Relaxed surfaces of YSm3S4 (Pm-3m)

Miller indices refer to the conventional cell with roughly a = 5.6 Å. A slab's termination, or an adsorbate's site, needn't be the most stable one. Unless it was free, the lattice is the bulk crystal's, which may come from another functional.

A (100) slab (12 S, 9 Sm and 3 Y atoms), relaxed in r2SCAN with the first 8 atoms held:
24
Lattice="5.6278 0 0 0 5.6278 0 0 0 29.5294" pbc="T T F"
Y 0 0 13.358
S 2.814 0 13.358
S 0 2.814 13.358
Sm 2.814 2.814 13.358
S 0 0 16.172
Sm 2.814 0 16.172
Sm 0 2.814 16.172
S 2.814 2.814 16.172
S 2.814 0 7.573
S 0 2.814 7.573
Sm 2.814 2.814 7.925
Y 0 0 7.98
Sm 2.814 0 10.51
Sm 0 2.814 10.51
S 0 0 10.626
S 2.814 2.814 10.597
S 2.814 0 18.936
S 0 2.814 18.936
Y 0 0 18.999
Sm 2.814 2.814 19.024
Sm 2.814 0 21.607
Sm 0 2.814 21.607
S 0 0 21.89
S 2.814 2.814 21.981
